Relaxed structures from a DFT study of AlMeCl2 adsorbed on bare Ge(100), with buckled dimers (p(2×2))

They can include metastable forms and reference structures, such as a clean host or a free molecule. Learned potentials proposed many of the starting structures, and made any amorphous part.

A slab (AlCCl2Ge56H19), relaxed in r2SCAN+rVV10 with the first 32 atoms held:
79
Lattice="11.3135 0 0 0 11.3135 0 0 0 31" pbc="T T F"
H 3.683 0.842 5.007
H 9.322 0.855 5
H 4.815 1.974 5.007
H 10.459 1.992 5
H 0.855 3.665 5
H 6.498 3.683 5.007
H 1.992 4.802 5
H 7.63 4.815 5.007
H 3.665 6.511 5
H 9.34 6.498 5.007
H 4.802 7.649 5
H 10.472 7.63 5.007
H 0.842 9.34 5.007
H 6.511 9.322 5
H 1.974 10.472 5.007
H 7.649 10.459 5
Ge 2.828 0 5.938
Ge 8.485 0 5.938
Ge 0 2.828 5.938
Ge 5.657 2.828 5.938
Ge 2.828 5.657 5.938
Ge 8.485 5.657 5.938
Ge 0 8.485 5.938
Ge 5.657 8.485 5.938
Ge 1.414 1.414 7.353
Ge 7.071 1.414 7.353
Ge 4.243 4.243 7.353
Ge 9.899 4.243 7.353
Ge 1.414 7.071 7.353
Ge 7.071 7.071 7.353
Ge 4.243 9.899 7.353
Ge 9.899 9.899 7.353
Ge 0.005 0 8.77
Ge 8.52 2.794 8.758
Ge 2.785 2.867 8.751
Ge 0.004 5.649 8.76
Ge 5.64 5.688 8.759
Ge 2.872 8.448 8.768
Ge 8.443 8.517 8.758
Ge 5.667 11.293 8.756
Ge 4.207 1.413 10.06
Ge 7.081 4.244 10.068
Ge 9.874 7.086 10.094
Ge 1.455 9.88 10.12
Ge 9.915 1.392 10.243
Ge 1.403 4.27 10.245
Ge 4.268 7.074 10.282
Ge 7.042 9.89 10.256
Ge 5.617 2.848 11.388
Ge 8.458 5.67 11.481
Ge 11.304 8.481 11.487
Ge 2.87 11.304 11.518
Ge 0.028 2.806 11.682
Ge 2.832 5.662 11.711
Ge 8.494 11.278 11.676
Ge 5.659 8.501 11.782
Ge 7.019 1.515 12.875
Ge 4.194 4.055 12.997
Ge 9.858 4.278 12.996
Ge 1.58 1.462 13.059
Ge 7.241 7.101 13.106
Ge 1.477 7.239 13.072
Ge 9.87 9.757 13.078
Ge 4.128 9.919 13.158
Ge 0.706 10.637 13.836
Ge 10.651 6.414 13.887
Ge 6.241 5.007 13.961
Ge 5.002 0.765 14.06
Ge 8.021 3.264 14.246
Ge 3.21 2.48 14.694
Ge 8.926 8.07 14.713
Ge 2.38 8.95 14.692
Cl 5.822 4.722 16.449
Cl 6.066 1.028 16.462
Al 7.247 2.939 16.575
C 8.225 2.989 18.244
H 8.923 2.152 18.324
H 8.8 3.914 18.332
H 7.547 2.938 19.099

A slab (AlCCl2Ge56H19), relaxed in r2SCAN+rVV10 with the first 32 atoms held:
79
Lattice="11.3135 0 0 0 11.3135 0 0 0 31" pbc="T T F"
H 3.683 0.842 5.007
H 9.322 0.855 5
H 4.815 1.974 5.007
H 10.459 1.992 5
H 0.855 3.665 5
H 6.498 3.683 5.007
H 1.992 4.802 5
H 7.63 4.815 5.007
H 3.665 6.511 5
H 9.34 6.498 5.007
H 4.802 7.649 5
H 10.472 7.63 5.007
H 0.842 9.34 5.007
H 6.511 9.322 5
H 1.974 10.472 5.007
H 7.649 10.459 5
Ge 2.828 0 5.938
Ge 8.485 0 5.938
Ge 0 2.828 5.938
Ge 5.657 2.828 5.938
Ge 2.828 5.657 5.938
Ge 8.485 5.657 5.938
Ge 0 8.485 5.938
Ge 5.657 8.485 5.938
Ge 1.414 1.414 7.353
Ge 7.071 1.414 7.353
Ge 4.243 4.243 7.353
Ge 9.899 4.243 7.353
Ge 1.414 7.071 7.353
Ge 7.071 7.071 7.353
Ge 4.243 9.899 7.353
Ge 9.899 9.899 7.353
Ge 11.296 0.01 8.755
Ge 8.522 2.786 8.756
Ge 2.794 2.863 8.759
Ge 0.002 5.66 8.77
Ge 5.65 5.663 8.757
Ge 2.869 8.442 8.752
Ge 8.446 8.529 8.768
Ge 5.681 11.298 8.761
Ge 4.239 1.426 10.078
Ge 7.091 4.222 10.084
Ge 9.88 7.111 10.115
Ge 1.42 9.871 10.063
Ge 1.394 4.256 10.247
Ge 4.27 7.058 10.246
Ge 9.899 1.385 10.254
Ge 7.068 9.923 10.28
Ge 2.844 11.276 11.412
Ge 5.684 2.806 11.469
Ge 8.484 5.649 11.483
Ge 0.005 8.517 11.51
Ge 11.284 2.835 11.685
Ge 2.812 5.679 11.685
Ge 5.658 8.485 11.715
Ge 8.501 0.002 11.766
Ge 1.513 1.372 12.922
Ge 4.286 4.189 12.99
Ge 4.059 9.85 13.013
Ge 7.108 1.585 13.085
Ge 9.754 4.211 13.076
Ge 7.238 7.128 13.069
Ge 1.466 7.229 13.063
Ge 9.906 9.775 13.136
Ge 10.637 6.358 13.836
Ge 6.415 4.987 13.881
Ge 5.035 0.578 13.965
Ge 0.75 10.627 14.012
Ge 3.293 2.359 14.267
Ge 8.069 3.261 14.709
Ge 8.947 8.035 14.686
Ge 2.468 8.869 14.706
Cl 4.959 0.22 16.407
Al 3.157 1.651 16.642
Cl 1.337 0.43 16.689
H 4.393 3.327 18.084
C 3.465 2.76 18.199
H 2.655 3.474 18.357
H 3.558 2.158 19.106

A slab (AlCCl2Ge56H19), relaxed in r2SCAN+rVV10 with the first 32 atoms held:
79
Lattice="11.3135 0 0 0 11.3135 0 0 0 31" pbc="T T F"
H 3.683 0.842 5.007
H 9.322 0.855 5
H 4.815 1.974 5.007
H 10.459 1.992 5
H 0.855 3.665 5
H 6.498 3.683 5.007
H 1.992 4.802 5
H 7.63 4.815 5.007
H 3.665 6.511 5
H 9.34 6.498 5.007
H 4.802 7.649 5
H 10.472 7.63 5.007
H 0.842 9.34 5.007
H 6.511 9.322 5
H 1.974 10.472 5.007
H 7.649 10.459 5
Ge 2.828 0 5.938
Ge 8.485 0 5.938
Ge 0 2.828 5.938
Ge 5.657 2.828 5.938
Ge 2.828 5.657 5.938
Ge 8.485 5.657 5.938
Ge 0 8.485 5.938
Ge 5.657 8.485 5.938
Ge 1.414 1.414 7.353
Ge 7.071 1.414 7.353
Ge 4.243 4.243 7.353
Ge 9.899 4.243 7.353
Ge 1.414 7.071 7.353
Ge 7.071 7.071 7.353
Ge 4.243 9.899 7.353
Ge 9.899 9.899 7.353
Ge 11.307 0.014 8.761
Ge 8.537 2.786 8.755
Ge 2.783 2.872 8.757
Ge 5.649 5.666 8.761
Ge 11.307 5.658 8.766
Ge 2.872 8.452 8.761
Ge 8.442 8.523 8.766
Ge 5.673 11.282 8.752
Ge 4.231 1.417 10.048
Ge 7.122 4.239 10.072
Ge 9.865 7.094 10.113
Ge 1.439 9.892 10.091
Ge 9.92 1.391 10.263
Ge 1.38 4.264 10.252
Ge 4.264 7.062 10.256
Ge 7.048 9.905 10.273
Ge 5.68 2.803 11.382
Ge 2.829 0.036 11.477
Ge 8.455 5.681 11.52
Ge 0.015 8.495 11.475
Ge 11.278 2.861 11.723
Ge 2.803 5.679 11.685
Ge 5.66 8.467 11.748
Ge 8.486 11.306 11.717
Ge 4.281 4.116 12.863
Ge 7.122 1.594 13.025
Ge 1.485 1.426 13.057
Ge 9.706 4.207 13.09
Ge 7.189 7.068 13.13
Ge 1.421 7.214 13.057
Ge 9.847 9.729 13.07
Ge 4.058 9.843 13.059
Ge 5.04 0.62 13.813
Ge 10.611 6.328 13.873
Ge 0.67 10.578 13.877
Ge 6.235 4.97 14.063
Ge 3.361 2.381 14.354
Ge 8.028 3.236 14.725
Ge 8.917 8.035 14.709
Ge 2.378 8.89 14.691
Cl 1.545 5.034 16.09
Cl 5.08 5.233 16.222
Al 3.277 3.797 16.44
C 3.468 2.983 18.188
H 4.402 2.422 18.27
H 2.644 2.293 18.39
H 3.466 3.741 18.975

A slab (AlCCl2Ge56H19), relaxed in r2SCAN+rVV10 with the first 32 atoms held:
79
Lattice="11.3135 0 0 0 11.3135 0 0 0 31" pbc="T T F"
H 3.683 0.842 5.007
H 9.322 0.855 5
H 4.815 1.974 5.007
H 10.459 1.992 5
H 0.855 3.665 5
H 6.498 3.683 5.007
H 1.992 4.802 5
H 7.63 4.815 5.007
H 3.665 6.511 5
H 9.34 6.498 5.007
H 4.802 7.649 5
H 10.472 7.63 5.007
H 0.842 9.34 5.007
H 6.511 9.322 5
H 1.974 10.472 5.007
H 7.649 10.459 5
Ge 2.828 0 5.938
Ge 8.485 0 5.938
Ge 0 2.828 5.938
Ge 5.657 2.828 5.938
Ge 2.828 5.657 5.938
Ge 8.485 5.657 5.938
Ge 0 8.485 5.938
Ge 5.657 8.485 5.938
Ge 1.414 1.414 7.353
Ge 7.071 1.414 7.353
Ge 4.243 4.243 7.353
Ge 9.899 4.243 7.353
Ge 1.414 7.071 7.353
Ge 7.071 7.071 7.353
Ge 4.243 9.899 7.353
Ge 9.899 9.899 7.353
Ge 11.303 0.007 8.761
Ge 8.518 2.785 8.761
Ge 2.785 2.875 8.757
Ge 5.642 5.663 8.761
Ge 11.312 5.664 8.766
Ge 2.871 8.434 8.755
Ge 8.447 8.527 8.767
Ge 5.688 11.297 8.751
Ge 4.239 1.425 10.047
Ge 7.076 4.217 10.091
Ge 9.875 7.104 10.114
Ge 1.417 9.847 10.072
Ge 9.908 1.393 10.256
Ge 1.392 4.277 10.252
Ge 4.266 7.051 10.263
Ge 7.065 9.923 10.273
Ge 2.853 11.289 11.381
Ge 5.62 2.825 11.478
Ge 8.473 5.641 11.475
Ge 11.289 8.515 11.52
Ge 11.29 2.855 11.683
Ge 2.795 5.694 11.723
Ge 5.664 8.485 11.718
Ge 8.502 11.311 11.749
Ge 1.541 1.377 12.859
Ge 4.063 9.851 13.026
Ge 7.127 1.6 13.061
Ge 4.231 4.174 13.056
Ge 9.757 4.237 13.056
Ge 7.243 7.125 13.072
Ge 1.45 7.266 13.091
Ge 9.902 9.781 13.13
Ge 5.037 0.619 13.818
Ge 6.393 4.988 13.877
Ge 10.645 6.359 13.875
Ge 0.684 10.74 14.062
Ge 3.274 2.298 14.352
Ge 8.082 3.281 14.692
Ge 8.937 8.053 14.711
Ge 2.419 8.947 14.726
Cl 0.631 4.139 16.079
Cl 0.404 0.601 16.21
Al 1.851 2.394 16.434
C 2.65 2.204 18.188
H 3.208 1.269 18.277
H 3.34 3.026 18.394
H 1.886 2.211 18.969

A slab (AlCCl2Ge56H19), relaxed in r2SCAN+rVV10 with the first 32 atoms held:
79
Lattice="11.3135 0 0 0 11.3135 0 0 0 31" pbc="T T F"
H 3.683 0.842 5.007
H 9.322 0.855 5
H 4.815 1.974 5.007
H 10.459 1.992 5
H 0.855 3.665 5
H 6.498 3.683 5.007
H 1.992 4.802 5
H 7.63 4.815 5.007
H 3.665 6.511 5
H 9.34 6.498 5.007
H 4.802 7.649 5
H 10.472 7.63 5.007
H 0.842 9.34 5.007
H 6.511 9.322 5
H 1.974 10.472 5.007
H 7.649 10.459 5
Ge 2.828 0 5.938
Ge 8.485 0 5.938
Ge 0 2.828 5.938
Ge 5.657 2.828 5.938
Ge 2.828 5.657 5.938
Ge 8.485 5.657 5.938
Ge 0 8.485 5.938
Ge 5.657 8.485 5.938
Ge 1.414 1.414 7.353
Ge 7.071 1.414 7.353
Ge 4.243 4.243 7.353
Ge 9.899 4.243 7.353
Ge 1.414 7.071 7.353
Ge 7.071 7.071 7.353
Ge 4.243 9.899 7.353
Ge 9.899 9.899 7.353
Ge 11.307 0.013 8.762
Ge 8.537 2.786 8.754
Ge 2.782 2.871 8.757
Ge 5.65 5.667 8.761
Ge 11.307 5.658 8.766
Ge 2.871 8.453 8.76
Ge 8.442 8.523 8.767
Ge 5.673 11.282 8.752
Ge 4.23 1.416 10.049
Ge 7.124 4.238 10.07
Ge 9.864 7.092 10.113
Ge 1.439 9.89 10.092
Ge 9.918 1.392 10.262
Ge 1.379 4.265 10.252
Ge 4.264 7.065 10.254
Ge 7.047 9.906 10.274
Ge 5.682 2.803 11.38
Ge 2.83 0.034 11.478
Ge 8.452 5.684 11.519
Ge 0.007 8.497 11.478
Ge 11.276 2.862 11.723
Ge 2.804 5.681 11.681
Ge 5.657 8.47 11.749
Ge 8.482 11.312 11.718
Ge 4.284 4.118 12.855
Ge 7.117 1.596 13.029
Ge 1.489 1.431 13.054
Ge 9.7 4.205 13.095
Ge 7.181 7.066 13.127
Ge 1.422 7.216 13.061
Ge 9.845 9.738 13.071
Ge 4.058 9.848 13.063
Ge 5.033 0.628 13.82
Ge 10.592 6.34 13.857
Ge 0.669 10.588 13.882
Ge 6.227 4.975 14.075
Ge 3.359 2.395 14.356
Ge 8.02 3.236 14.733
Ge 8.911 8.039 14.696
Ge 2.378 8.899 14.695
H 1.646 5.44 15.598
Cl 5.067 5.299 16.186
Al 3.33 3.764 16.484
C 1.713 4.85 16.519
H 0.818 4.226 16.589
H 1.707 5.547 17.361
Cl 3.938 2.601 18.142

A slab (AlCCl2Ge56H19), relaxed in r2SCAN+rVV10 with the first 32 atoms held:
79
Lattice="11.3135 0 0 0 11.3135 0 0 0 31" pbc="T T F"
H 3.683 0.842 5.007
H 9.322 0.855 5
H 4.815 1.974 5.007
H 10.459 1.992 5
H 0.855 3.665 5
H 6.498 3.683 5.007
H 1.992 4.802 5
H 7.63 4.815 5.007
H 3.665 6.511 5
H 9.34 6.498 5.007
H 4.802 7.649 5
H 10.472 7.63 5.007
H 0.842 9.34 5.007
H 6.511 9.322 5
H 1.974 10.472 5.007
H 7.649 10.459 5
Ge 2.828 0 5.938
Ge 8.485 0 5.938
Ge 0 2.828 5.938
Ge 5.657 2.828 5.938
Ge 2.828 5.657 5.938
Ge 8.485 5.657 5.938
Ge 0 8.485 5.938
Ge 5.657 8.485 5.938
Ge 1.414 1.414 7.353
Ge 7.071 1.414 7.353
Ge 4.243 4.243 7.353
Ge 9.899 4.243 7.353
Ge 1.414 7.071 7.353
Ge 7.071 7.071 7.353
Ge 4.243 9.899 7.353
Ge 9.899 9.899 7.353
Ge 0.002 0.004 8.764
Ge 8.528 2.785 8.758
Ge 2.784 2.876 8.756
Ge 0.004 5.649 8.766
Ge 5.636 5.673 8.757
Ge 2.87 8.445 8.766
Ge 8.444 8.522 8.754
Ge 5.671 11.303 8.758
Ge 4.22 1.435 10.072
Ge 7.097 4.245 10.064
Ge 9.887 7.114 10.092
Ge 1.437 9.873 10.101
Ge 9.925 1.392 10.255
Ge 1.399 4.263 10.261
Ge 4.251 7.044 10.272
Ge 7.05 9.907 10.251
Ge 5.667 2.841 11.431
Ge 8.496 5.647 11.45
Ge 2.841 0.012 11.479
Ge 0.034 8.466 11.493
Ge 0.013 2.814 11.713
Ge 2.794 5.676 11.742
Ge 5.665 8.473 11.72
Ge 8.531 11.257 11.696
Ge 7.025 1.437 12.961
Ge 4.18 4.061 13.027
Ge 9.874 4.351 12.98
Ge 1.558 1.423 13.069
Ge 7.281 7.138 13.056
Ge 1.347 7.174 13.091
Ge 9.877 9.701 13.081
Ge 4.068 9.814 13.069
Ge 6.231 5.09 13.825
Ge 0.692 10.59 13.847
Ge 4.893 0.643 13.865
Ge 7.972 3.342 14.192
Ge 10.752 6.213 14.325
Ge 3.25 2.388 14.68
Ge 8.949 8.024 14.725
Ge 2.361 8.878 14.66
H 0.622 4.618 15.968
C 0.009 5.513 16.086
Cl 10.44 1.447 16.433
Al 8.832 2.799 16.388
H 0.591 6.274 16.61
H 10.448 5.286 16.702
Cl 8.166 3.58 18.203
